Relaxed surfaces of VSbO5 (P41212)

Miller indices refer to the conventional cell with roughly a = 9.3 Å, c = 5.0 Å. A slab's termination, or an adsorbate's site, needn't be the most stable one. Unless it was free, the lattice is the bulk crystal's, which may come from another functional.

A (201) slab with H2O added as an adsorbate (2 H, 61 O, 12 Sb and 12 V atoms), relaxed in r2SCAN+U with the first 24 atoms held:
87
Lattice="9.2809 0 0 0 13.7118 0 0 0 26.8172" pbc="T T F"
O 7.008 3.106 6.005
O 5.983 0.682 7.341
O 2.28 12.649 7.323
V 6.57 2.879 7.504
O 6.199 10.024 7.583
O 4.825 3.296 7.747
O 9.113 7.713 7.698
Sb 8.181 5.899 8.008
O 8.879 10.409 8.229
O 7.07 1.232 8.275
O 7.452 3.945 8.487
O 2.287 10.158 8.542
Sb 0.807 8.964 8.719
V 7.181 10.624 8.662
V 2.52 11.93 8.698
O 6.928 12.351 8.918
O 3.086 4.795 8.995
O 2.206 7.48 8.995
Sb 5.518 13.609 9.119
O 4.199 12.226 9.223
O 0.404 5.44 9.288
O 4.134 1.216 9.449
Sb 3.997 3.148 9.459
O 7.152 6.517 9.616
V 1.978 5.954 9.688
O 1.438 12.622 9.905
O 6.968 9.705 10.167
O 5.355 3.727 10.622
O 0.395 8.855 10.572
O 2.512 2.806 10.729
O 6.12 0.178 10.963
V 6.625 6.639 11.23
O 4.925 6.924 11.195
O 2.22 6.055 11.375
O 8.7 11.498 11.389
O 8.908 0.485 11.533
Sb 8.234 9.638 11.65
Sb 0.92 12.637 11.785
O 2.394 0.271 12.029
O 7.548 7.82 12.043
V 7.309 0.736 12.063
V 2.683 1.933 12.22
O 6.85 5.22 12.184
O 2.19 11.161 12.241
O 7.057 2.407 12.302
O 2.915 8.541 12.293
Sb 5.585 3.734 12.565
O 4.295 2.169 12.74
Sb 3.593 6.719 12.677
O 4.068 4.854 12.952
O 6.853 10.255 12.955
O 0.285 9.423 13.148
V 1.983 9.709 13.135
O 1.514 2.547 13.304
O 7.125 13.571 13.54
O 0.617 12.725 13.719
O 5.05 7.452 13.786
O 2.314 6.671 14.148
O 6.074 3.692 14.447
V 6.666 10.334 14.647
O 8.804 1.486 14.807
O 2.524 9.789 14.755
Sb 8.52 13.269 14.926
O 5.099 10.863 15.049
Sb 0.892 2.783 15.15
O 8.85 4.185 15.05
O 6.89 8.794 15.346
O 7.78 11.493 15.292
O 2.299 4.036 15.376
V 7.18 4.348 15.623
Sb 5.464 7.355 15.641
V 2.514 5.763 15.655
O 2.854 12.381 15.762
O 6.876 6.084 15.943
O 2.4 1.424 15.992
O 4.196 5.959 16.133
O 6.934 0.274 16.332
H 6.886 1.251 16.322
Sb 3.586 10.44 16.321
O 0.226 13.066 16.563
O 1.501 6.341 16.72
O 4.509 8.626 16.662
V 1.975 13.454 16.729
O 1.347 2.018 16.939
O 7.024 3.412 16.899
H 7.24 0.04 17.22
O 2.436 13.257 18.231

A (201) slab with H2O added as an adsorbate (2 H, 61 O, 12 Sb and 12 V atoms), relaxed in r2SCAN+U with the first 24 atoms held:
87
Lattice="9.2809 0 0 0 13.7118 0 0 0 26.8172" pbc="T T F"
O 7.008 3.106 6.005
O 5.983 0.682 7.341
O 2.28 12.649 7.323
V 6.57 2.879 7.504
O 6.199 10.024 7.583
O 4.825 3.296 7.747
O 9.113 7.713 7.698
Sb 8.181 5.899 8.008
O 8.879 10.409 8.229
O 7.07 1.232 8.275
O 7.452 3.945 8.487
O 2.287 10.158 8.542
Sb 0.807 8.964 8.719
V 7.181 10.624 8.662
V 2.52 11.93 8.698
O 6.928 12.351 8.918
O 3.086 4.795 8.995
O 2.206 7.48 8.995
Sb 5.518 13.609 9.119
O 4.199 12.226 9.223
O 0.404 5.44 9.288
O 4.134 1.216 9.449
Sb 3.997 3.148 9.459
O 7.152 6.517 9.616
V 1.976 5.952 9.684
O 1.424 12.675 9.859
O 6.963 9.701 10.159
O 5.359 3.704 10.632
O 0.384 8.852 10.57
O 2.52 2.818 10.754
O 6.13 0.179 10.967
V 6.616 6.64 11.228
O 4.911 6.905 11.172
O 2.2 6.04 11.373
O 8.701 11.506 11.351
O 8.91 0.483 11.568
Sb 8.225 9.648 11.648
Sb 0.935 12.631 11.732
O 2.374 0.292 12.034
O 7.529 7.83 12.043
V 7.305 0.73 12.084
O 2.21 11.153 12.123
V 2.678 1.949 12.25
O 6.839 5.223 12.185
O 7.057 2.396 12.321
O 2.876 8.512 12.273
Sb 5.583 3.73 12.583
O 4.297 2.154 12.745
Sb 3.58 6.705 12.657
O 4.051 4.842 12.937
O 6.835 10.294 12.919
O 0.283 9.465 13.142
V 1.992 9.735 13.084
O 1.547 2.575 13.38
O 7.117 13.552 13.568
O 5.018 7.488 13.739
O 0.676 12.629 13.68
O 2.313 6.612 14.145
O 6.034 3.693 14.464
V 6.59 10.387 14.61
O 2.553 9.865 14.675
O 8.792 1.428 14.787
Sb 8.595 13.207 14.845
O 5.035 10.89 14.968
O 8.809 4.122 15.118
Sb 0.861 2.746 15.212
O 6.836 8.855 15.336
O 7.714 11.538 15.293
O 2.205 4.053 15.563
V 7.13 4.414 15.633
Sb 5.446 7.402 15.589
V 2.534 5.774 15.677
O 6.908 6.187 15.806
O 2.612 12.363 15.867
O 2.363 1.39 16.041
O 4.237 5.919 16.038
Sb 3.507 10.439 16.379
O 4.414 8.599 16.614
O 0.041 13.109 16.607
O 1.627 6.55 16.747
H 0.676 9.512 16.704
V 1.803 13.472 16.853
O 1.276 1.928 16.991
O 6.884 3.684 17.002
H 1.565 8.295 17.065
O 1.493 9.275 17.161
O 2.258 13.229 18.345

A (201) slab with H2O added as an adsorbate (2 H, 61 O, 12 Sb and 12 V atoms), relaxed in r2SCAN+U with the first 24 atoms held:
87
Lattice="9.2809 0 0 0 13.7118 0 0 0 26.8172" pbc="T T F"
O 7.008 3.106 6.005
O 5.983 0.682 7.341
O 2.28 12.649 7.323
V 6.57 2.879 7.504
O 6.199 10.024 7.583
O 4.825 3.296 7.747
O 9.113 7.713 7.698
Sb 8.181 5.899 8.008
O 8.879 10.409 8.229
O 7.07 1.232 8.275
O 7.452 3.945 8.487
O 2.287 10.158 8.542
Sb 0.807 8.964 8.719
V 7.181 10.624 8.662
V 2.52 11.93 8.698
O 6.928 12.351 8.918
O 3.086 4.795 8.995
O 2.206 7.48 8.995
Sb 5.518 13.609 9.119
O 4.199 12.226 9.223
O 0.404 5.44 9.288
O 4.134 1.216 9.449
Sb 3.997 3.148 9.459
O 7.152 6.517 9.616
V 1.978 5.954 9.687
O 1.438 12.577 9.934
O 6.998 9.701 10.165
O 5.353 3.716 10.632
O 0.426 8.886 10.581
O 2.52 2.801 10.742
O 6.116 0.201 10.948
V 6.633 6.632 11.233
O 4.931 6.928 11.206
O 2.219 6.058 11.374
O 8.932 0.509 11.476
O 8.684 11.514 11.495
Sb 8.252 9.632 11.658
Sb 0.912 12.663 11.822
O 2.446 0.254 11.991
V 7.331 0.749 12.027
O 7.594 7.79 12.023
V 2.708 1.907 12.214
O 6.854 5.215 12.19
O 7.076 2.418 12.321
O 2.916 8.541 12.328
O 2.166 11.184 12.304
Sb 5.597 3.73 12.578
O 4.304 2.154 12.744
Sb 3.592 6.711 12.678
O 4.063 4.841 12.947
O 6.812 10.149 12.918
O 0.298 9.403 13.171
V 1.99 9.716 13.171
O 1.498 2.459 13.318
O 7.169 13.563 13.464
O 5.039 7.448 13.789
O 0.648 12.947 13.76
O 2.306 6.613 14.149
O 6.049 3.698 14.469
V 6.767 10.272 14.62
O 2.571 9.838 14.777
O 8.847 4.214 15.018
Sb 8.454 13.253 14.972
O 8.728 1.501 15.057
Sb 0.841 2.794 15.097
O 5.252 10.889 15.077
O 8.038 11.322 15.097
O 6.928 8.733 15.347
O 2.273 3.975 15.478
V 7.167 4.379 15.628
Sb 5.457 7.371 15.64
O 3.125 12.514 15.617
V 2.512 5.736 15.668
O 6.867 6.108 15.937
O 4.186 5.973 16.139
Sb 3.698 10.507 16.3
O 7.105 13.476 16.343
H 6.922 0.706 16.467
O 0.502 12.876 16.489
O 1.613 1.639 16.596
O 3.055 1.506 16.656
O 1.51 6.352 16.719
O 4.517 8.658 16.654
V 2.355 13.499 16.737
O 7.026 3.537 16.953
H 9.274 12.793 17.306
O 2.623 12.885 18.175

A (201) slab (60 O, 12 Sb and 12 V atoms), relaxed in r2SCAN+U with the first 24 atoms held:
84
Lattice="9.2809 0 0 0 13.7118 0 0 0 26.8172" pbc="T T F"
O 7.008 3.106 6.005
O 5.983 0.682 7.341
O 2.28 12.649 7.323
V 6.57 2.879 7.504
O 6.199 10.024 7.583
O 4.825 3.296 7.747
O 9.113 7.713 7.698
Sb 8.181 5.899 8.008
O 8.879 10.409 8.229
O 7.07 1.232 8.275
O 7.452 3.945 8.487
O 2.287 10.158 8.542
Sb 0.807 8.964 8.719
V 7.181 10.624 8.662
V 2.52 11.93 8.698
O 6.928 12.351 8.918
O 3.086 4.795 8.995
O 2.206 7.48 8.995
Sb 5.518 13.609 9.119
O 4.199 12.226 9.223
O 0.404 5.44 9.288
O 4.134 1.216 9.449
Sb 3.997 3.148 9.459
O 7.152 6.517 9.616
V 1.975 5.953 9.687
O 1.398 12.66 9.834
O 6.952 9.71 10.163
O 5.363 3.693 10.634
O 0.379 8.864 10.571
O 2.533 2.812 10.775
O 6.137 0.18 10.964
V 6.608 6.643 11.228
O 4.903 6.904 11.189
O 2.202 6.04 11.374
O 8.689 11.522 11.379
O 8.943 0.509 11.511
Sb 8.215 9.656 11.646
Sb 0.938 12.641 11.71
O 2.461 0.244 11.934
O 7.514 7.841 12.04
V 7.34 0.731 12.059
O 2.182 11.136 12.112
V 2.707 1.89 12.236
O 6.843 5.225 12.18
O 7.073 2.395 12.329
O 2.858 8.506 12.313
Sb 5.595 3.725 12.583
Sb 3.572 6.695 12.682
O 4.307 2.14 12.756
O 4.057 4.829 12.938
O 6.838 10.314 12.931
O 0.255 9.466 13.144
V 1.958 9.735 13.091
O 1.499 2.357 13.389
O 7.226 13.556 13.533
O 0.752 12.757 13.653
O 5.006 7.487 13.759
O 2.303 6.576 14.159
O 6.057 3.713 14.465
V 6.625 10.421 14.62
O 2.481 9.921 14.697
Sb 8.679 13.226 14.882
O 8.677 1.465 15
O 5.054 10.927 14.993
O 8.85 4.188 15.058
Sb 0.828 2.768 15.164
O 6.839 8.893 15.326
O 7.725 11.592 15.302
O 2.309 3.923 15.452
V 7.156 4.464 15.609
Sb 5.422 7.433 15.615
V 2.551 5.68 15.668
O 6.901 6.222 15.777
O 2.973 12.534 15.78
O 4.231 5.958 16.106
Sb 3.534 10.564 16.292
O 0.322 12.961 16.505
O 4.429 8.69 16.601
O 1.553 6.274 16.733
O 1.428 1.705 16.777
O 2.852 1.456 16.861
V 2.063 13.468 16.899
O 6.946 3.741 16.985
O 2.309 12.823 18.322

A (201) slab with NH3 added as an adsorbate (3 H, 1 N, 60 O, 12 Sb and 12 V atoms), relaxed in r2SCAN+U with the first 24 atoms held:
88
Lattice="9.2809 0 0 0 13.7118 0 0 0 26.8172" pbc="T T F"
O 7.008 3.106 6.005
O 5.983 0.682 7.341
O 2.28 12.649 7.323
V 6.57 2.879 7.504
O 6.199 10.024 7.583
O 4.825 3.296 7.747
O 9.113 7.713 7.698
Sb 8.181 5.899 8.008
O 8.879 10.409 8.229
O 7.07 1.232 8.275
O 7.452 3.945 8.487
O 2.287 10.158 8.542
Sb 0.807 8.964 8.719
V 7.181 10.624 8.662
V 2.52 11.93 8.698
O 6.928 12.351 8.918
O 3.086 4.795 8.995
O 2.206 7.48 8.995
Sb 5.518 13.609 9.119
O 4.199 12.226 9.223
O 0.404 5.44 9.288
O 4.134 1.216 9.449
Sb 3.997 3.148 9.459
O 7.152 6.517 9.616
V 1.975 5.953 9.683
O 1.43 12.682 9.86
O 6.976 9.694 10.155
O 5.354 3.706 10.637
O 0.395 8.848 10.572
O 2.519 2.821 10.758
O 6.126 0.185 10.967
V 6.617 6.641 11.23
O 4.914 6.912 11.185
O 8.711 11.503 11.341
O 2.196 6.046 11.371
O 8.901 0.485 11.572
Sb 8.238 9.644 11.646
Sb 0.934 12.636 11.731
O 2.364 0.303 12.043
O 7.54 7.825 12.043
V 7.297 0.738 12.085
O 2.216 11.169 12.131
O 6.836 5.224 12.188
V 2.668 1.96 12.259
O 7.048 2.402 12.332
O 2.88 8.523 12.275
Sb 5.574 3.738 12.588
Sb 3.569 6.711 12.662
O 4.287 2.161 12.756
O 4.038 4.847 12.937
O 6.842 10.288 12.897
O 0.296 9.475 13.149
V 2.005 9.749 13.091
O 1.532 2.583 13.39
O 7.098 13.557 13.568
O 0.662 12.637 13.68
O 4.998 7.486 13.757
O 2.284 6.616 14.135
O 6.017 3.71 14.473
V 6.582 10.384 14.587
O 2.579 9.882 14.678
O 8.78 1.43 14.788
Sb 8.574 13.209 14.839
O 5.044 10.92 14.895
O 8.783 4.133 15.134
Sb 0.836 2.757 15.218
O 6.796 8.854 15.343
O 7.723 11.526 15.279
O 2.184 4.051 15.578
Sb 5.396 7.422 15.614
V 7.102 4.43 15.651
V 2.488 5.787 15.677
O 6.852 6.196 15.848
O 2.515 12.364 15.854
O 2.354 1.387 16.073
O 4.185 5.947 16.067
Sb 3.505 10.512 16.397
H 0.672 9.86 16.499
O 4.367 8.631 16.634
O 9.263 13.124 16.621
O 1.568 6.554 16.731
V 1.743 13.481 16.861
O 1.248 1.92 16.996
O 6.854 3.683 17.012
H 1.5 8.539 17.038
N 1.429 9.56 17.107
H 1.176 9.801 18.06
O 2.197 13.174 18.349

A (201) slab with NH3 added as an adsorbate (3 H, 1 N, 60 O, 12 Sb and 12 V atoms), relaxed in r2SCAN+U with the first 24 atoms held:
88
Lattice="9.2809 0 0 0 13.7118 0 0 0 26.8172" pbc="T T F"
O 7.008 3.106 6.005
O 5.983 0.682 7.341
O 2.28 12.649 7.323
V 6.57 2.879 7.504
O 6.199 10.024 7.583
O 4.825 3.296 7.747
O 9.113 7.713 7.698
Sb 8.181 5.899 8.008
O 8.879 10.409 8.229
O 7.07 1.232 8.275
O 7.452 3.945 8.487
O 2.287 10.158 8.542
Sb 0.807 8.964 8.719
V 7.181 10.624 8.662
V 2.52 11.93 8.698
O 6.928 12.351 8.918
O 3.086 4.795 8.995
O 2.206 7.48 8.995
Sb 5.518 13.609 9.119
O 4.199 12.226 9.223
O 0.404 5.44 9.288
O 4.134 1.216 9.449
Sb 3.997 3.148 9.459
O 7.152 6.517 9.616
V 1.982 5.953 9.697
O 1.401 12.667 9.836
O 6.939 9.706 10.163
O 5.327 3.753 10.642
O 0.37 8.857 10.567
O 2.509 2.806 10.737
O 6.125 0.15 10.969
V 6.632 6.628 11.238
O 4.937 6.916 11.233
O 2.257 6.029 11.381
O 8.676 11.51 11.352
O 8.926 0.486 11.538
Sb 8.204 9.648 11.64
Sb 0.926 12.625 11.708
O 2.4 0.255 11.991
V 7.318 0.731 12.054
O 7.526 7.832 12.054
O 2.182 11.135 12.097
V 2.683 1.915 12.216
O 7.064 2.394 12.235
O 6.869 5.203 12.181
O 2.823 8.508 12.27
Sb 5.59 3.728 12.584
O 4.295 2.158 12.718
Sb 3.596 6.737 12.717
O 4.124 4.89 13.041
O 6.835 10.305 12.952
O 0.241 9.468 13.137
V 1.943 9.731 13.071
O 1.539 2.505 13.346
O 7.153 13.601 13.569
O 0.687 12.638 13.658
O 4.914 7.653 13.829
O 2.297 6.618 14.177
O 6.112 3.544 14.441
V 6.594 10.435 14.632
O 2.465 9.89 14.68
O 8.825 1.453 14.849
Sb 8.633 13.236 14.838
O 5.021 10.955 14.999
O 8.906 4.142 15.103
O 6.912 6.196 15.128
Sb 0.934 2.758 15.195
O 7.686 11.611 15.312
O 2.343 4.009 15.446
V 7.195 4.51 15.441
O 6.835 8.942 15.41
V 2.572 5.742 15.684
Sb 5.477 7.432 15.659
O 2.762 12.488 15.742
O 2.453 1.446 16.071
O 4.265 5.972 16.127
Sb 3.51 10.497 16.277
O 4.353 8.699 16.555
O 0.161 13.08 16.56
O 1.579 6.326 16.773
V 1.914 13.496 16.788
O 1.343 1.973 16.996
O 6.865 4.225 16.971
N 6.382 7.112 17.668
H 7.304 7.533 17.732
H 6.467 6.104 17.819
O 2.384 13.173 18.268
H 5.767 7.521 18.363

A (201) slab with NH3 added as an adsorbate (3 H, 1 N, 60 O, 12 Sb and 12 V atoms), relaxed in r2SCAN+U with the first 24 atoms held:
88
Lattice="9.2809 0 0 0 13.7118 0 0 0 26.8172" pbc="T T F"
O 7.008 3.106 6.005
O 5.983 0.682 7.341
O 2.28 12.649 7.323
V 6.57 2.879 7.504
O 6.199 10.024 7.583
O 4.825 3.296 7.747
O 9.113 7.713 7.698
Sb 8.181 5.899 8.008
O 8.879 10.409 8.229
O 7.07 1.232 8.275
O 7.452 3.945 8.487
O 2.287 10.158 8.542
Sb 0.807 8.964 8.719
V 7.181 10.624 8.662
V 2.52 11.93 8.698
O 6.928 12.351 8.918
O 3.086 4.795 8.995
O 2.206 7.48 8.995
Sb 5.518 13.609 9.119
O 4.199 12.226 9.223
O 0.404 5.44 9.288
O 4.134 1.216 9.449
Sb 3.997 3.148 9.459
O 7.152 6.517 9.616
V 1.978 5.953 9.687
O 1.431 12.612 9.903
O 6.974 9.707 10.169
O 5.353 3.719 10.63
O 0.401 8.867 10.574
O 2.514 2.814 10.734
O 6.118 0.181 10.959
V 6.63 6.636 11.232
O 4.931 6.927 11.193
O 2.221 6.056 11.374
O 8.692 11.506 11.421
O 8.917 0.497 11.506
Sb 8.237 9.64 11.654
Sb 0.92 12.649 11.786
O 2.412 0.27 12.004
O 7.562 7.814 12.039
V 7.319 0.732 12.05
V 2.68 1.932 12.22
O 6.849 5.217 12.186
O 2.189 11.167 12.229
O 7.053 2.398 12.317
O 2.919 8.547 12.281
Sb 5.585 3.731 12.574
Sb 3.595 6.724 12.67
O 4.286 2.171 12.756
O 4.072 4.861 12.954
O 6.834 10.225 12.953
V 1.994 9.718 13.124
O 0.297 9.428 13.152
O 1.492 2.514 13.303
O 7.156 13.54 13.506
O 0.65 12.784 13.721
O 5.046 7.467 13.78
O 2.317 6.684 14.144
O 6.067 3.689 14.458
O 2.576 9.829 14.731
V 6.708 10.315 14.651
O 8.789 1.486 14.867
Sb 8.531 13.261 14.943
O 8.852 4.184 15.056
O 5.185 10.937 15.136
Sb 0.888 2.78 15.153
O 7.902 11.41 15.232
O 2.304 4.034 15.341
O 6.899 8.776 15.348
V 7.181 4.362 15.625
V 2.514 5.757 15.641
Sb 5.458 7.353 15.633
O 2.948 12.431 15.79
O 6.882 6.102 15.921
H 5.957 13.473 15.897
O 2.435 1.436 15.994
O 4.194 5.962 16.133
N 6.843 0.109 16.261
H 6.797 1.127 16.339
Sb 3.611 10.452 16.32
O 0.281 13.047 16.56
O 1.495 6.318 16.708
O 4.516 8.636 16.651
V 2.009 13.476 16.744
O 1.375 2.019 16.938
O 7.012 3.479 16.93
H 6.999 13.435 17.188
O 2.468 13.298 18.25

A (201) slab (60 O, 12 Sb and 12 V atoms), relaxed in r2SCAN+U with the first 24 atoms held:
84
Lattice="9.2809 0 0 0 13.7118 0 0 0 26.8172" pbc="T T F"
O 7.008 3.106 6.005
O 5.983 0.682 7.341
O 2.28 12.649 7.323
V 6.57 2.879 7.504
O 6.199 10.024 7.583
O 4.825 3.296 7.747
O 9.113 7.713 7.698
Sb 8.181 5.899 8.008
O 8.879 10.409 8.229
O 7.07 1.232 8.275
O 7.452 3.945 8.487
O 2.287 10.158 8.542
Sb 0.807 8.964 8.719
V 7.181 10.624 8.662
V 2.52 11.93 8.698
O 6.928 12.351 8.918
O 3.086 4.795 8.995
O 2.206 7.48 8.995
Sb 5.518 13.609 9.119
O 4.199 12.226 9.223
O 0.404 5.44 9.288
O 4.134 1.216 9.449
Sb 3.997 3.148 9.459
O 7.152 6.517 9.616
V 1.976 5.952 9.686
O 1.411 12.659 9.851
O 6.951 9.711 10.165
O 5.355 3.702 10.638
O 0.377 8.856 10.568
O 2.518 2.813 10.749
O 6.133 0.173 10.968
V 6.61 6.641 11.227
O 4.908 6.908 11.179
O 2.203 6.043 11.373
O 8.697 11.51 11.367
O 8.922 0.488 11.558
Sb 8.217 9.65 11.645
Sb 0.94 12.631 11.726
O 2.411 0.262 11.988
O 7.515 7.84 12.045
V 7.316 0.727 12.079
O 2.197 11.138 12.137
V 2.676 1.924 12.234
O 6.838 5.224 12.18
O 7.053 2.389 12.325
O 2.873 8.522 12.272
Sb 5.58 3.731 12.588
Sb 3.576 6.712 12.67
O 4.283 2.162 12.756
O 4.057 4.852 12.947
O 6.843 10.319 12.94
O 0.267 9.454 13.137
V 1.97 9.721 13.09
O 1.494 2.481 13.343
O 7.156 13.55 13.564
O 5.016 7.505 13.747
O 0.713 12.663 13.676
O 2.312 6.649 14.151
O 6.053 3.703 14.463
V 6.617 10.41 14.628
O 2.51 9.846 14.702
O 8.775 1.437 14.863
Sb 8.634 13.216 14.854
O 5.046 10.924 15.025
O 8.841 4.136 15.096
Sb 0.88 2.752 15.193
O 6.845 8.883 15.321
O 7.727 11.568 15.318
O 2.291 4.01 15.398
V 7.162 4.433 15.617
Sb 5.446 7.398 15.596
V 2.543 5.737 15.655
O 6.928 6.205 15.769
O 2.806 12.413 15.822
O 2.431 1.41 16.025
O 4.24 5.952 16.09
Sb 3.543 10.466 16.307
O 4.471 8.649 16.616
O 0.183 13.068 16.566
O 1.56 6.336 16.733
V 1.928 13.481 16.806
O 1.351 1.963 16.969
O 6.919 3.716 16.992
O 2.369 13.25 18.304
